Relaxed structures from a DFT study of WF6 adsorbed on fluorinated bixbyite In2O3(111), with 3.4 bridging F per nm²

They can include metastable forms and reference structures, such as a clean host or a free molecule. Learned potentials proposed many of the starting structures, and made any amorphous part.

A slab (F18In48O66W), relaxed in r2SCAN+rVV10 with the first 43 atoms held:
133
Lattice="14.3236 0 0 -7.1618 12.4046 0 0 0 30" pbc="T T F"
F 4.151 0.143 5.001
F 12.12 3.526 5
F 5.206 8.733 5
F -0.077 6.39 5.285
F 1.662 9.144 5.285
F -1.592 9.274 5.285
O 3.451 6.006 5.653
O -3.689 6.41 5.653
O 0.231 12.391 5.653
O 8.844 3.03 5.839
O 5.36 3.228 5.839
O 7.274 6.145 5.839
O 10.521 0.148 5.889
O 2.026 3.216 5.889
O 8.93 9.039 5.889
In -1.907 5.341 6.19
In 3.485 8.084 6.189
In -1.586 11.382 6.19
In 3.672 1.929 6.34
In 7.034 1.99 6.258
In 10.812 2.217 6.339
In 9.079 5.097 6.258
In 5.365 5.315 6.258
In 6.994 8.256 6.339
In -0.003 8.269 6.433
In 1.715 5.209 6.535
In -3.512 8.311 6.535
In 1.789 11.287 6.535
In 0.351 2.24 6.654
In -5.401 10.977 6.654
In 5.042 11.591 6.654
O 1.878 0.639 6.799
O 12.827 1.309 6.797
O 6.772 10.455 6.797
O -0.246 4.362 7.107
O 3.502 10.012 7.106
O -3.265 10.432 7.107
O 5.278 0.785 7.202
O 11.001 4.179 7.202
O 5.2 7.438 7.201
O -1.668 7.31 7.318
O 1.661 7.307 7.317
O -0.001 10.191 7.318
O 7.314 2.238 8.33
O 5.456 4.938 8.322
O 8.717 5.202 8.324
O 10.557 1.848 8.534
O 3.483 2.342 8.529
O 7.443 8.218 8.525
O 1.918 4.874 8.72
O -3.917 8.295 8.699
O 1.968 11.646 8.704
O 0.299 2.033 8.84
O -5.562 11.138 8.834
O 5.261 11.649 8.827
In 2.067 0.87 9.148
In 12.541 1.349 9.137
In 6.878 10.181 9.14
In 5.428 1.286 9.207
In 10.512 4.06 9.224
In 5.571 7.065 9.203
In -0.013 4.146 9.33
In -3.578 10.328 9.315
In 3.572 10.337 9.305
In 7.164 4.13 9.364
In 8.763 1.202 9.464
In 3.826 4.216 9.456
In 1.798 6.925 9.47
In 8.89 6.981 9.452
In -2.082 7.377 9.473
In 0.268 10.48 9.474
O -0.313 6.247 9.822
O 1.895 9.034 9.775
O -1.604 9.497 9.813
O 5.181 9.042 9.927
O -3.252 12.371 9.919
O -1.912 3.369 9.953
O 6.876 0.035 10.129
O 10.788 5.964 10.132
O 3.783 6.41 10.108
O 5.6 3.041 10.378
O 8.893 3.323 10.372
O 6.997 6.03 10.374
O 12.668 0.905 11.28
O 1.677 0.975 11.286
O 7.163 10.471 11.28
O 3.314 4.072 11.447
O 8.97 7.549 11.442
O 9.121 0.842 11.466
O -3.883 10.225 11.509
O 3.62 10.66 11.505
O 0.207 3.968 11.619
O 1.559 6.98 11.743
O 0.368 10.183 11.832
O -1.911 7.577 11.888
In -0.288 6.09 12.012
In 2.119 9.086 11.97
In -1.773 9.668 11.994
In -1.625 2.915 12.131
In 5.35 9.402 12.099
In -7.138 12.376 12.144
In -3.642 12.355 12.086
In 7.333 0.005 12.323
F -2.227 4.968 12.277
In 3.515 6.048 12.311
In 10.829 0.165 12.444
In 8.971 2.976 12.449
In 10.539 6.482 12.368
In 8.703 9.351 12.44
In 1.913 2.929 12.466
In 5.249 3.162 12.458
In 7.243 6.305 12.454
O -1.768 11.617 12.748
O 8.945 5.09 12.837
O 3.796 8.13 12.754
O 7.069 2.123 12.866
O 5.457 5.231 12.865
O 3.683 1.839 13.005
O 10.905 2.251 12.968
O 6.896 8.319 13.018
F 0.105 1.804 13.313
F -5.558 11.419 13.326
F 5.498 11.492 13.307
F 2.242 4.744 13.648
F -4.193 8.283 13.639
F 1.955 11.895 13.633
O -0.441 6.155 14.145
F -1.336 3.77 14.397
F -2.992 5.966 14.515
W -1.383 5.394 15.428
F 11.701 4.418 16.441
F 0.01 4.767 16.439
F -1.535 6.859 16.521
